Relaxed surfaces of Sc6Ni5Ru (Cmmm)

Miller indices refer to the conventional cell with roughly a = 4.5 Å, b = 13.6 Å, c = 6.3 Å. A slab's termination, or an adsorbate's site, needn't be the most stable one. Unless it was free, the lattice is the bulk crystal's, which may come from another functional.

A (010) slab with Ni8Sc8 beyond the crystal's formula (13 Ni, 1 Ru and 14 Sc atoms), relaxed in r2SCAN:
28
Lattice="4.4819 0 0 0 6.2628 0 0 0 28.3331" pbc="T T F"
Sc 0 1.569 7.443
Sc 0 4.694 7.443
Ni 2.241 0 7.743
Ni 2.241 3.131 7.743
Ni 0 0 9.591
Ni 0 3.131 9.617
Sc 2.241 1.565 9.727
Sc 2.241 4.698 9.727
Ni 2.241 0 11.948
Sc 0 1.563 11.916
Sc 0 4.7 11.916
Ni 2.241 3.131 11.981
Ni 0 0 14.167
Sc 2.241 1.557 14.167
Ru 0 3.131 14.167
Sc 2.241 4.706 14.167
Ni 2.241 0 16.386
Sc 0 1.563 16.417
Ni 2.241 3.131 16.352
Sc 0 4.7 16.417
Sc 2.241 1.565 18.606
Sc 2.241 4.698 18.606
Ni 0 0 18.742
Ni 0 3.131 18.716
Ni 2.241 0 20.59
Ni 2.241 3.131 20.59
Sc 0 1.569 20.89
Sc 0 4.694 20.89

A (010) slab with Ni4Sc8 beyond the crystal's formula (24 Ni, 4 Ru and 32 Sc atoms), relaxed in r2SCAN:
60
Lattice="6.2628 0 0 0 8.9637 0 0 0 30.6" pbc="T T F"
Sc 1.567 1.985 7.501
Sc 4.696 1.985 7.501
Sc 1.568 6.978 7.506
Sc 4.695 6.978 7.506
Ni 0 8.963 7.837
Ni 3.131 0 7.859
Ni 0 2.234 9.598
Sc 1.57 4.485 9.57
Sc 4.693 4.485 9.57
Ni 0 6.73 9.615
Ni 3.131 2.217 9.654
Ni 3.131 6.749 9.66
Sc 1.556 8.963 9.882
Sc 4.707 8.963 9.882
Ni 0 4.484 11.758
Ru 3.131 4.486 11.827
Sc 1.557 2.282 11.925
Sc 4.706 2.282 11.925
Sc 1.557 6.685 11.943
Sc 4.706 6.685 11.943
Ni 0 8.959 12.098
Ru 3.131 8.96 12.054
Ni 0 2.237 14.139
Ni 3.131 2.277 14.118
Sc 1.558 4.491 14.156
Sc 4.705 4.491 14.156
Ni 0 6.736 14.209
Ni 3.131 6.697 14.19
Sc 1.57 8.957 14.228
Sc 4.693 8.957 14.228
Sc 1.57 2.247 16.372
Sc 4.693 2.247 16.372
Ni 0 4.469 16.391
Ni 3.131 4.508 16.41
Sc 1.558 6.713 16.444
Sc 4.705 6.713 16.444
Ni 0 0.004 16.461
Ni 3.131 8.927 16.482
Ni 0 2.245 18.502
Ru 3.131 2.245 18.546
Sc 1.557 4.52 18.657
Sc 4.706 4.52 18.657
Sc 1.557 8.922 18.675
Sc 4.706 8.922 18.675
Ni 0 6.721 18.842
Ru 3.131 6.719 18.773
Sc 1.556 2.242 20.718
Sc 4.707 2.242 20.718
Ni 3.131 0.024 20.946
Ni 3.131 4.455 20.94
Ni 0 0.007 21.002
Ni 0 4.474 20.985
Sc 1.57 6.72 21.03
Sc 4.693 6.72 21.03
Ni 3.131 2.241 22.741
Ni 0 2.242 22.763
Sc 1.567 0.255 23.099
Sc 4.696 0.255 23.099
Sc 1.568 4.227 23.094
Sc 4.695 4.227 23.094

A (010) slab with NiRuSc6 beyond the crystal's formula (16 Ni, 4 Ru and 24 Sc atoms), relaxed in r2SCAN:
44
Lattice="6.2628 0 0 0 8.9637 0 0 0 26.1066" pbc="T T F"
Sc 1.568 1.987 7.487
Sc 4.695 1.987 7.487
Sc 1.572 6.988 7.467
Sc 4.691 6.988 7.467
Ni 0 0.006 7.839
Ni 3.131 0.011 7.785
Sc 1.568 4.476 9.572
Sc 4.695 4.476 9.572
Ni 0 6.749 9.603
Ru 3.131 6.714 9.62
Ni 0 2.219 9.663
Ru 3.131 2.249 9.659
Sc 1.565 0.006 9.871
Sc 4.698 0.006 9.871
Ni 0 4.486 11.783
Ni 3.131 4.479 11.824
Sc 1.559 6.679 11.903
Sc 4.704 6.679 11.903
Sc 1.556 2.284 11.959
Sc 4.706 2.284 11.959
Ni 3.131 0.014 12.073
Ni 0 8.962 12.073
Ni 0 6.724 14.034
Ni 3.131 6.709 14.033
Sc 1.556 4.439 14.148
Sc 4.706 4.439 14.148
Sc 1.559 0.044 14.203
Sc 4.704 0.044 14.203
Ni 0 2.237 14.324
Ni 3.131 2.244 14.282
Sc 1.565 6.717 16.235
Sc 4.698 6.717 16.235
Ni 0 4.504 16.444
Ru 3.131 4.474 16.448
Ru 3.131 0.009 16.487
Sc 1.568 2.247 16.535
Sc 4.695 2.247 16.535
Ni 0 8.938 16.503
Ni 0 6.717 18.268
Ni 3.131 6.712 18.321
Sc 1.568 4.736 18.62
Sc 4.695 4.736 18.62
Sc 1.572 8.699 18.64
Sc 4.691 8.699 18.64

A (010) slab with Ni4Sc4 beyond the crystal's formula (9 Ni, 1 Ru and 10 Sc atoms), relaxed in r2SCAN:
20
Lattice="4.4819 0 0 0 6.2628 0 0 0 23.8835" pbc="T T F"
Sc 2.241 1.573 7.447
Sc 2.241 4.69 7.447
Ni 0 0 7.723
Ni 0 3.131 7.731
Ni 2.241 0 9.613
Sc 0 1.564 9.716
Ni 2.241 3.131 9.663
Sc 0 4.699 9.716
Ni 0 0 11.942
Sc 2.241 1.563 11.942
Ru 0 3.131 11.942
Sc 2.241 4.7 11.942
Sc 0 1.564 14.168
Ni 2.241 3.131 14.221
Sc 0 4.699 14.168
Ni 2.241 0 14.271
Ni 0 0 16.16
Ni 0 3.131 16.152
Sc 2.241 1.573 16.437
Sc 2.241 4.69 16.437

A (010) slab with Ni10Sc12 beyond the crystal's formula (20 Ni, 2 Ru and 24 Sc atoms), relaxed in r2SCAN:
46
Lattice="4.4819 0 0 0 12.5256 0 0 0 28.3331" pbc="T T F"
Sc 0 1.591 7.649
Sc 0 10.934 7.649
Ni 2.241 0 7.849
Ni 0 0 9.621
Sc 2.241 4.659 9.571
Sc 2.241 7.866 9.571
Sc 2.241 1.557 9.82
Ni 0 3.058 9.838
Ni 0 9.468 9.838
Sc 2.241 10.968 9.82
Ni 0 6.263 9.878
Ni 2.241 6.263 11.739
Ni 2.241 3.222 11.922
Sc 0 4.719 11.892
Sc 0 7.807 11.892
Ni 2.241 9.304 11.922
Ni 2.241 0 11.993
Sc 0 1.568 11.973
Sc 0 10.957 11.973
Ni 0 0 14.167
Sc 2.241 1.592 14.167
Ru 0 3.169 14.167
Sc 2.241 4.733 14.167
Ni 0 6.263 14.167
Sc 2.241 7.793 14.167
Ru 0 9.357 14.167
Sc 2.241 10.934 14.167
Ni 2.241 0 16.34
Sc 0 1.568 16.36
Ni 2.241 3.222 16.411
Sc 0 4.719 16.441
Sc 0 7.807 16.441
Ni 2.241 9.304 16.411
Sc 0 10.957 16.36
Ni 2.241 6.263 16.594
Sc 2.241 1.557 18.513
Ni 0 3.058 18.495
Ni 0 6.263 18.455
Ni 0 9.468 18.495
Sc 2.241 10.968 18.513
Ni 0 0 18.712
Sc 2.241 4.659 18.762
Sc 2.241 7.866 18.762
Ni 2.241 0 20.484
Sc 0 1.591 20.684
Sc 0 10.934 20.684

A (010) slab with Ni4Sc6 beyond the crystal's formula (24 Ni, 4 Ru and 30 Sc atoms), relaxed in r2SCAN:
58
Lattice="4.4819 0 0 0 12.5256 0 0 0 30.6" pbc="T T F"
Sc 2.241 10.947 7.441
Sc 2.241 1.623 7.62
Sc 2.241 7.774 7.64
Ni 0 0.028 7.767
Ni 0 9.346 7.788
Sc 0 4.671 9.519
Ni 2.241 0.012 9.593
Ni 2.241 9.372 9.665
Sc 0 10.957 9.728
Sc 0 1.554 9.772
Ni 2.241 3.077 9.803
Ni 2.241 6.297 9.8
Sc 0 7.812 9.787
Ru 0 3.169 11.912
Sc 2.241 4.704 11.893
Ni 0 6.208 11.879
Ni 0 0 11.99
Sc 2.241 1.568 11.955
Sc 2.241 7.823 11.971
Ru 0 9.398 11.982
Sc 2.241 10.97 11.951
Sc 0 1.568 14.181
Ni 2.241 3.148 14.167
Sc 0 4.704 14.164
Ni 2.241 6.261 14.179
Sc 0 7.816 14.197
Ni 2.241 9.392 14.186
Sc 0 10.963 14.207
Ni 2.241 12.515 14.171
Ni 0 0.01 16.429
Sc 2.241 1.563 16.393
Ni 0 3.134 16.414
Sc 2.241 4.709 16.403
Ni 0 6.265 16.421
Sc 2.241 7.821 16.436
Ni 0 9.377 16.433
Sc 2.241 10.957 16.419
Ni 2.241 0 18.61
Sc 0 1.555 18.649
Ru 2.241 3.127 18.618
Sc 0 4.703 18.629
Sc 0 10.958 18.645
Ni 2.241 6.317 18.721
Sc 0 7.821 18.707
Ru 2.241 9.356 18.688
Sc 2.241 4.714 20.813
Ni 0 6.229 20.8
Ni 0 9.449 20.797
Sc 2.241 10.971 20.828
Sc 2.241 1.568 20.872
Ni 0 3.154 20.935
Ni 0 12.514 21.007
Sc 2.241 7.854 21.081
Ni 2.241 3.18 22.812
Ni 2.241 12.498 22.833
Sc 0 4.752 22.96
Sc 0 10.903 22.98
Sc 0 1.578 23.16

A (010) slab (10 Ni, 2 Ru and 12 Sc atoms), relaxed in r2SCAN:
24
Lattice="4.4819 0 0 0 6.2628 0 0 0 26.1066" pbc="T T F"
Sc 2.241 1.585 7.436
Sc 2.241 4.678 7.436
Ni 0 0 7.716
Ni 0 3.131 7.708
Ni 2.241 0 9.608
Sc 0 1.56 9.719
Ru 2.241 3.131 9.674
Sc 0 4.703 9.719
Sc 2.241 1.562 11.929
Sc 2.241 4.701 11.929
Ni 0 0 11.995
Ni 0 3.131 11.981
Ni 2.241 0 14.112
Ni 2.241 3.131 14.126
Sc 0 1.562 14.178
Sc 0 4.701 14.178
Sc 2.241 1.56 16.387
Ru 0 3.131 16.433
Sc 2.241 4.703 16.387
Ni 0 0 16.498
Ni 2.241 0 18.391
Ni 2.241 3.131 18.399
Sc 0 1.585 18.671
Sc 0 4.678 18.671

A (010) slab with Ni8Sc12 beyond the crystal's formula (18 Ni, 2 Ru and 24 Sc atoms), relaxed in r2SCAN:
44
Lattice="4.4819 0 0 0 12.5256 0 0 0 28.3331" pbc="T T F"
Sc 0 4.669 7.652
Sc 0 7.857 7.652
Ni 2.241 6.263 7.835
Ni 0 6.263 9.641
Sc 2.241 1.728 9.668
Sc 2.241 10.798 9.668
Sc 2.241 4.74 9.826
Sc 2.241 7.785 9.826
Ni 0 3.271 9.872
Ni 0 9.254 9.872
Ni 2.241 0 11.787
Sc 0 1.542 11.883
Ni 2.241 3.031 11.919
Ni 2.241 9.494 11.919
Sc 0 10.984 11.883
Sc 0 4.702 11.995
Ni 2.241 6.263 12.017
Sc 0 7.824 11.995
Ni 0 0 14.167
Sc 2.241 1.525 14.167
Ru 0 3.07 14.167
Sc 2.241 4.671 14.167
Ni 0 6.263 14.167
Sc 2.241 7.855 14.167
Ru 0 9.455 14.167
Sc 2.241 11.001 14.167
Sc 0 4.702 16.339
Ni 2.241 6.263 16.316
Sc 0 7.824 16.339
Sc 0 1.542 16.45
Ni 2.241 3.031 16.414
Ni 2.241 9.494 16.414
Sc 0 10.984 16.45
Ni 2.241 0 16.546
Ni 0 3.271 18.461
Sc 2.241 4.74 18.507
Sc 2.241 7.785 18.507
Ni 0 9.254 18.461
Sc 2.241 1.728 18.665
Ni 0 6.263 18.692
Sc 2.241 10.798 18.665
Ni 2.241 6.263 20.498
Sc 0 4.669 20.682
Sc 0 7.857 20.682

A (010) slab with Ni3RuSc6 beyond the crystal's formula (18 Ni, 4 Ru and 24 Sc atoms), relaxed in r2SCAN:
46
Lattice="7.7013 0 0 2.4847 7.2894 0 0 0 26.1066" pbc="T T F"
Sc 5.189 0.865 7.477
Sc 7.604 2.786 7.476
Sc 2.487 4.636 7.476
Sc 5.085 6.302 7.477
Ni 5.148 3.688 7.741
Ni 7.637 5.471 7.712
Ni 10.127 7.252 7.741
Ni 6.393 1.824 9.622
Ni 3.789 5.471 9.622
Sc 1.291 0.929 9.656
Sc 3.797 2.722 9.656
Ru 8.935 3.657 9.663
Ru 6.341 7.282 9.664
Sc 6.355 4.549 9.767
Sc 8.923 6.387 9.767
Sc 5.116 0.924 11.933
Ni 2.542 1.829 11.943
Sc 7.668 2.716 11.931
Sc 2.533 4.552 11.931
Sc 5.052 6.39 11.933
Ni 0.018 0.013 11.969
Ni 5.074 3.632 11.969
Ni 7.641 5.464 12.021
Ni 6.379 1.809 14.137
Ni 8.942 3.648 14.085
Ni 3.807 5.48 14.137
Sc 1.281 0.898 14.173
Sc 3.83 2.722 14.173
Sc 6.349 4.56 14.175
Sc 8.915 6.396 14.175
Ni 6.34 7.283 14.163
Sc 7.661 2.725 16.34
Sc 2.527 4.562 16.34
Ru 2.541 1.83 16.442
Ru 7.648 5.455 16.444
Sc 5.106 0.893 16.45
Ni 5.093 3.64 16.484
Sc 5.085 6.389 16.45
Ni 2.489 7.288 16.484
Ni 6.456 1.86 18.366
Ni 1.245 3.641 18.395
Ni 3.734 5.424 18.366
Sc 1.208 0.957 18.63
Sc 3.797 2.81 18.63
Sc 6.394 4.476 18.631
Sc 8.98 6.326 18.631

A (010) slab with NiRuSc4 beyond the crystal's formula (16 Ni, 4 Ru and 22 Sc atoms), relaxed in r2SCAN:
42
Lattice="4.4819 0 0 0 12.5256 0 0 0 26.1066" pbc="T T F"
Sc 2.241 7.816 7.442
Sc 2.241 4.566 7.616
Sc 2.241 10.977 7.639
Ni 0 6.231 7.776
Ni 0 9.402 7.767
Sc 0 1.57 9.422
Ni 2.241 6.239 9.634
Ru 2.241 3.144 9.723
Sc 0 7.798 9.734
Ru 2.241 9.397 9.703
Sc 0 4.672 9.777
Sc 0 10.954 9.796
Ni 2.241 12.481 9.802
Ni 0 0.074 11.869
Sc 2.241 1.567 11.871
Ni 0 3.057 11.92
Sc 2.241 4.703 11.952
Ni 0 6.262 11.988
Sc 2.241 7.838 11.955
Ni 0 9.395 11.974
Sc 2.241 10.983 11.996
Sc 0 1.543 14.11
Ni 2.241 3.131 14.133
Ni 2.241 6.264 14.118
Sc 0 4.688 14.152
Sc 0 7.823 14.154
Ni 2.241 9.469 14.187
Sc 0 10.959 14.235
Ni 2.241 12.452 14.237
Ni 0 0.044 16.305
Sc 2.241 1.571 16.311
Sc 2.241 7.854 16.329
Ru 0 3.128 16.404
Sc 2.241 4.728 16.373
Ru 0 9.381 16.384
Ni 0 6.287 16.473
Sc 2.241 10.955 16.684
Ni 2.241 3.123 18.339
Ni 2.241 6.295 18.331
Sc 0 1.549 18.467
Sc 0 7.959 18.49
Sc 0 4.709 18.664

A (010) slab with Ni4Ru2Sc12 beyond the crystal's formula (14 Ni, 4 Ru and 24 Sc atoms), relaxed in r2SCAN:
42
Lattice="7.7013 0 0 2.4847 7.2894 0 0 0 26.1066" pbc="T T F"
Sc 1.071 1.243 7.54
Sc 4.028 2.4 7.546
Sc 6.615 4.251 7.546
Sc 8.664 6.677 7.54
Ni 6.4 1.819 7.893
Sc 2.506 4.542 9.486
Sc 5.078 6.383 9.486
Ni 7.695 0.009 9.613
Ru 2.541 1.814 9.63
Ni 5.106 3.627 9.617
Ru 7.649 5.47 9.63
Sc 5.113 0.901 9.932
Sc 7.684 2.741 9.932
Ni 3.806 5.443 11.694
Sc 1.282 0.828 11.926
Sc 3.773 2.788 11.936
Sc 6.33 4.618 11.936
Sc 8.989 6.343 11.926
Ni 6.375 1.854 12.046
Ni 1.282 3.687 12.005
Ni 6.282 7.266 12.005
Ni 2.507 1.78 14.102
Ni 5.115 3.614 14.061
Ni 7.693 5.491 14.102
Sc 5.16 0.849 14.17
Sc 7.717 2.679 14.17
Sc 2.507 4.639 14.181
Sc 4.986 6.414 14.181
Ni 7.684 0.024 14.413
Sc 3.807 2.726 16.175
Sc 6.378 4.566 16.175
Ni 6.384 1.84 16.49
Ru 1.248 3.653 16.476
Ni 3.795 5.458 16.494
Ru 6.326 7.286 16.476
Sc 1.283 0.925 16.62
Sc 8.896 6.374 16.62
Ni 5.091 3.648 18.214
Sc 4.875 1.216 18.56
Sc 7.462 3.067 18.56
Sc 2.718 4.224 18.567
Sc 5.311 6.079 18.567

A (010) slab (10 Ni, 2 Ru and 12 Sc atoms), relaxed in RPBE:
24
Lattice="4.5443 0 0 0 6.4101 0 0 0 26.2613" pbc="T T F"
Sc 0 1.622 7.451
Sc 0 4.788 7.451
Ni 2.272 0 7.697
Ni 2.272 3.205 7.686
Ni 0 0 9.622
Sc 2.272 1.601 9.742
Ru 0 3.205 9.692
Sc 2.272 4.809 9.742
Sc 0 1.6 11.982
Ni 2.272 3.205 12.041
Sc 0 4.81 11.982
Ni 2.272 0 12.061
Ni 0 0 14.201
Ni 0 3.205 14.22
Sc 2.272 1.6 14.28
Sc 2.272 4.81 14.28
Sc 0 1.601 16.52
Sc 0 4.809 16.52
Ni 2.272 0 16.639
Ru 2.272 3.205 16.57
Ni 0 0 18.564
Ni 0 3.205 18.575
Sc 2.272 1.622 18.811
Sc 2.272 4.788 18.811

A (010) slab with H added as an adsorbate (1 H, 20 Ni, 4 Ru and 24 Sc atoms), relaxed in RPBE with the first 24 atoms held:
49
Lattice="4.5443 6.4101 0 -4.5443 6.4101 0 0 0 26.2613" pbc="T T F"
Sc 0 1.622 6.201
Sc 0 4.788 6.201
Sc 0 8.032 6.201
Sc 0 11.198 6.201
Ni -2.272 3.205 6.436
Ni 2.272 3.205 6.436
Ni -2.272 6.41 6.447
Ni 2.272 6.41 6.447
Ni 0 0 8.372
Ru 0 3.205 8.442
Ni 0 6.41 8.372
Ru 0 9.615 8.442
Sc -2.272 4.809 8.492
Sc 2.272 4.809 8.492
Sc -2.272 8.011 8.492
Sc 2.272 8.011 8.492
Sc 0 1.6 10.732
Sc 0 4.81 10.732
Sc 0 8.011 10.732
Sc 0 11.22 10.732
Ni -2.272 3.205 10.791
Ni 2.272 3.205 10.791
Ni -2.272 6.41 10.811
Ni 2.272 6.41 10.811
Ni 0 6.414 12.947
Ni 0 12.816 12.947
Ni -0.009 3.205 12.972
Sc -2.273 4.812 13.025
Sc 2.274 4.808 13.031
Sc -2.27 8.012 13.031
Sc 2.271 8.008 13.025
Ni -0.019 9.615 12.989
Sc 0.005 1.588 15.253
Ru -2.255 3.205 15.312
Sc 0.005 4.822 15.253
Sc 0.004 8.021 15.268
Sc 0.004 11.21 15.268
Ru 2.242 3.205 15.354
Ni -2.265 6.409 15.391
Ni 2.279 6.412 15.391
Ni -4.514 6.37 17.296
Ni 0.03 6.45 17.296
Ni 0.017 9.615 17.321
Ni 0.06 3.205 17.37
Sc -2.224 4.763 17.571
Sc 2.291 4.803 17.576
Sc -2.253 8.018 17.576
Sc 2.32 8.057 17.571
H -1.04 3.205 18.586

A (010) slab with H added as an adsorbate (1 H, 20 Ni, 4 Ru and 24 Sc atoms), relaxed in RPBE with the first 24 atoms held:
49
Lattice="4.5443 6.4101 0 -4.5443 6.4101 0 0 0 26.2613" pbc="T T F"
Sc 0 1.622 6.201
Sc 0 4.788 6.201
Sc 0 8.032 6.201
Sc 0 11.198 6.201
Ni -2.272 3.205 6.436
Ni 2.272 3.205 6.436
Ni -2.272 6.41 6.447
Ni 2.272 6.41 6.447
Ni 0 0 8.372
Ru 0 3.205 8.442
Ni 0 6.41 8.372
Ru 0 9.615 8.442
Sc -2.272 4.809 8.492
Sc 2.272 4.809 8.492
Sc -2.272 8.011 8.492
Sc 2.272 8.011 8.492
Sc 0 1.6 10.732
Sc 0 4.81 10.732
Sc 0 8.011 10.732
Sc 0 11.22 10.732
Ni -2.272 3.205 10.791
Ni 2.272 3.205 10.791
Ni -2.272 6.41 10.811
Ni 2.272 6.41 10.811
Ni 0 12.815 12.948
Ni 0 3.213 12.968
Sc -2.272 4.811 13.032
Sc 2.272 4.811 13.032
Ni 0 6.415 12.953
Sc -2.268 8.011 13.026
Sc 2.268 8.011 13.026
Ni 0 9.613 12.98
Sc 0 1.6 15.237
Ru -2.267 3.206 15.329
Ru 2.267 3.206 15.329
Sc 0 4.815 15.268
Sc 0 8.012 15.268
Sc 0 11.218 15.27
Ni -2.28 6.414 15.406
Ni 2.28 6.414 15.406
Ni 0 0.087 17.333
Ni 0 3.114 17.341
Ni 0 6.395 17.315
Ni 0 9.627 17.323
Sc -2.271 4.785 17.555
Sc 2.271 4.785 17.555
Sc -2.24 8.03 17.573
Sc 2.24 8.03 17.573
H 0 1.622 18.19

A (010) slab with H added as an adsorbate (1 H, 20 Ni, 4 Ru and 24 Sc atoms), relaxed in RPBE with the first 24 atoms held:
49
Lattice="4.5443 6.4101 0 -4.5443 6.4101 0 0 0 26.2613" pbc="T T F"
Sc 0 1.622 6.201
Sc 0 4.788 6.201
Sc 0 8.032 6.201
Sc 0 11.198 6.201
Ni -2.272 3.205 6.436
Ni 2.272 3.205 6.436
Ni -2.272 6.41 6.447
Ni 2.272 6.41 6.447
Ni 0 0 8.372
Ru 0 3.205 8.442
Ni 0 6.41 8.372
Ru 0 9.615 8.442
Sc -2.272 4.809 8.492
Sc 2.272 4.809 8.492
Sc -2.272 8.011 8.492
Sc 2.272 8.011 8.492
Sc 0 1.6 10.732
Sc 0 4.81 10.732
Sc 0 8.011 10.732
Sc 0 11.22 10.732
Ni -2.272 3.205 10.791
Ni 2.272 3.205 10.791
Ni -2.272 6.41 10.811
Ni 2.272 6.41 10.811
Ni 0 6.42 12.94
Ni 0 12.81 12.94
Ni 0 3.205 12.966
Sc -2.279 4.811 13.029
Sc 2.279 4.811 13.029
Sc -2.266 8.009 13.029
Sc 2.266 8.009 13.029
Ni 0 9.615 12.996
Sc 0 1.571 15.228
Sc 0 4.839 15.228
Ru -2.235 3.205 15.34
Ru 2.235 3.205 15.34
Sc 0 8.031 15.286
Sc 0 11.199 15.286
Ni -2.272 6.41 15.412
Ni 2.272 6.41 15.412
Ni 0 3.205 17.337
Ni 0 6.487 17.296
Ni 0 9.615 17.348
Ni 0 12.743 17.296
Sc -2.207 4.786 17.58
Sc 2.207 4.786 17.58
Sc -2.337 8.034 17.58
Sc 2.337 8.034 17.58
H 0 3.205 18.879

A (010) slab with O added as an adsorbate (20 Ni, 1 O, 4 Ru and 24 Sc atoms), relaxed in RPBE with the first 24 atoms held:
49
Lattice="4.5443 6.4101 0 -4.5443 6.4101 0 0 0 26.2613" pbc="T T F"
Sc 0 1.622 6.201
Sc 0 4.788 6.201
Sc 0 8.032 6.201
Sc 0 11.198 6.201
Ni -2.272 3.205 6.436
Ni 2.272 3.205 6.436
Ni -2.272 6.41 6.447
Ni 2.272 6.41 6.447
Ni 0 0 8.372
Ru 0 3.205 8.442
Ni 0 6.41 8.372
Ru 0 9.615 8.442
Sc -2.272 4.809 8.492
Sc 2.272 4.809 8.492
Sc -2.272 8.011 8.492
Sc 2.272 8.011 8.492
Sc 0 1.6 10.732
Sc 0 4.81 10.732
Sc 0 8.011 10.732
Sc 0 11.22 10.732
Ni -2.272 3.205 10.791
Ni 2.272 3.205 10.791
Ni -2.272 6.41 10.811
Ni 2.272 6.41 10.811
Ni -0.015 6.41 12.942
Ni -0.012 3.203 12.969
Sc -2.286 4.814 13.04
Sc 2.259 4.802 13.026
Ni 4.522 6.41 12.965
Sc -2.286 8.006 13.04
Sc 2.259 8.019 13.026
Ni -0.012 9.617 12.969
Sc -0.029 1.608 15.288
Ru 2.248 3.202 15.307
Sc -0.022 4.813 15.266
Ni 2.224 6.41 15.278
Sc -0.022 8.007 15.266
Ru 2.248 9.618 15.307
Sc -0.029 11.212 15.288
Ni -2.372 6.41 15.454
Ni -0.02 3.249 17.306
Ni -0.116 6.41 17.289
Ni -0.02 9.572 17.306
Ni -4.42 6.41 17.412
Sc -2.285 4.763 17.559
Sc -2.285 8.057 17.559
Sc 2.269 4.851 17.672
Sc 2.269 7.97 17.672
O 3.098 6.41 18.562

A (010) slab with O added as an adsorbate (20 Ni, 1 O, 4 Ru and 24 Sc atoms), relaxed in RPBE with the first 24 atoms held:
49
Lattice="4.5443 6.4101 0 -4.5443 6.4101 0 0 0 26.2613" pbc="T T F"
Sc 0 1.622 6.201
Sc 0 4.788 6.201
Sc 0 8.032 6.201
Sc 0 11.198 6.201
Ni -2.272 3.205 6.436
Ni 2.272 3.205 6.436
Ni -2.272 6.41 6.447
Ni 2.272 6.41 6.447
Ni 0 0 8.372
Ru 0 3.205 8.442
Ni 0 6.41 8.372
Ru 0 9.615 8.442
Sc -2.272 4.809 8.492
Sc 2.272 4.809 8.492
Sc -2.272 8.011 8.492
Sc 2.272 8.011 8.492
Sc 0 1.6 10.732
Sc 0 4.81 10.732
Sc 0 8.011 10.732
Sc 0 11.22 10.732
Ni -2.272 3.205 10.791
Ni 2.272 3.205 10.791
Ni -2.272 6.41 10.811
Ni 2.272 6.41 10.811
Ni 0 0 12.95
Ni 0 6.41 12.95
Ni -0.013 3.205 12.984
Sc -2.272 4.81 13.04
Sc 2.272 4.806 13.023
Sc -2.272 8.014 13.023
Sc 2.272 8.01 13.04
Ni 0.013 9.615 12.984
Sc 0.023 1.598 15.27
Ru -2.272 3.205 15.314
Ru 2.272 3.206 15.309
Sc 0.023 4.812 15.27
Ni -2.272 6.392 15.341
Ni 2.272 6.428 15.341
Sc -0.023 8.008 15.27
Sc -0.023 11.222 15.27
Ni 0 0 17.306
Ni -0.154 3.205 17.288
Ni 0 6.41 17.306
Ni 0.154 9.615 17.288
Sc -2.272 4.815 17.542
Sc 2.272 8.004 17.541
Sc 2.272 4.73 17.723
Sc -2.272 8.089 17.724
O 2.272 3.205 18.885

A (010) slab with C added as an adsorbate (1 C, 20 Ni, 4 Ru and 24 Sc atoms), relaxed in r2SCAN with the first 32 atoms held:
49
Lattice="4.4819 6.2628 0 -4.4819 6.2628 0 0 0 26.1066" pbc="T T F"
Sc -2.241 4.678 6.185
Sc 2.241 4.678 6.185
Sc -2.241 7.847 6.185
Sc 2.241 7.847 6.185
Ni 0 0 6.466
Ni 0 3.131 6.458
Ni 0 6.263 6.466
Ni 0 9.394 6.458
Ru -2.241 3.131 8.424
Ru 2.241 3.131 8.424
Ni -2.241 6.263 8.358
Ni 2.241 6.263 8.358
Sc 0 1.56 8.469
Sc 0 4.703 8.469
Sc 0 7.822 8.469
Sc 0 10.966 8.469
Ni 0 0 10.745
Ni 0 3.131 10.731
Sc -2.241 4.701 10.678
Sc 2.241 4.701 10.678
Ni 0 6.263 10.745
Sc -2.241 7.824 10.678
Sc 2.241 7.824 10.678
Ni 0 9.394 10.731
Sc 0 1.562 12.928
Ni -2.241 3.131 12.876
Ni 2.241 3.131 12.876
Sc 0 4.701 12.928
Ni -2.241 6.263 12.862
Ni 2.241 6.263 12.862
Sc 0 7.824 12.928
Sc 0 10.964 12.928
Sc 2.241 4.693 15.142
Sc -2.241 7.845 15.108
Sc 2.241 7.787 15.092
Ru -0.016 3.119 15.193
Sc -2.241 4.706 15.2
Ru 0.016 9.382 15.193
Ni 0.002 0.004 15.254
Ni -0.002 6.267 15.254
Ni 2.241 6.335 17.145
Ni -2.241 9.299 17.167
Ni 2.241 9.257 17.21
Ni -2.241 6.492 17.271
Sc -0.011 1.57 17.451
Sc 0.086 4.674 17.467
Sc 0.011 7.833 17.451
Sc -0.086 10.937 17.467
C -2.241 4.749 17.616

A (010) slab with O added as an adsorbate (20 Ni, 1 O, 4 Ru and 24 Sc atoms), relaxed in r2SCAN with the first 32 atoms held:
49
Lattice="4.4819 6.2628 0 -4.4819 6.2628 0 0 0 26.1066" pbc="T T F"
Sc -2.241 4.678 6.185
Sc 2.241 4.678 6.185
Sc -2.241 7.847 6.185
Sc 2.241 7.847 6.185
Ni 0 0 6.466
Ni 0 3.131 6.458
Ni 0 6.263 6.466
Ni 0 9.394 6.458
Ru -2.241 3.131 8.424
Ru 2.241 3.131 8.424
Ni -2.241 6.263 8.358
Ni 2.241 6.263 8.358
Sc 0 1.56 8.469
Sc 0 4.703 8.469
Sc 0 7.822 8.469
Sc 0 10.966 8.469
Ni 0 0 10.745
Ni 0 3.131 10.731
Sc -2.241 4.701 10.678
Sc 2.241 4.701 10.678
Ni 0 6.263 10.745
Sc -2.241 7.824 10.678
Sc 2.241 7.824 10.678
Ni 0 9.394 10.731
Sc 0 1.562 12.928
Ni -2.241 3.131 12.876
Ni 2.241 3.131 12.876
Sc 0 4.701 12.928
Ni -2.241 6.263 12.862
Ni 2.241 6.263 12.862
Sc 0 7.824 12.928
Sc 0 10.964 12.928
Ru 0.026 3.131 15.142
Sc -2.211 4.701 15.133
Sc 2.245 4.708 15.138
Sc -2.237 7.818 15.138
Sc 2.271 7.825 15.134
Ni -4.461 6.254 15.226
Ni 0.021 6.272 15.226
Ru -0.005 9.394 15.195
Ni -2.213 6.215 17.121
Ni 2.269 6.31 17.121
Ni 2.207 9.395 17.105
Ni -2.059 9.395 17.222
Sc 0.049 7.824 17.408
Sc 0.049 10.965 17.408
Sc 0.069 1.63 17.521
Sc 0.069 4.634 17.521
O 0.943 3.132 18.429
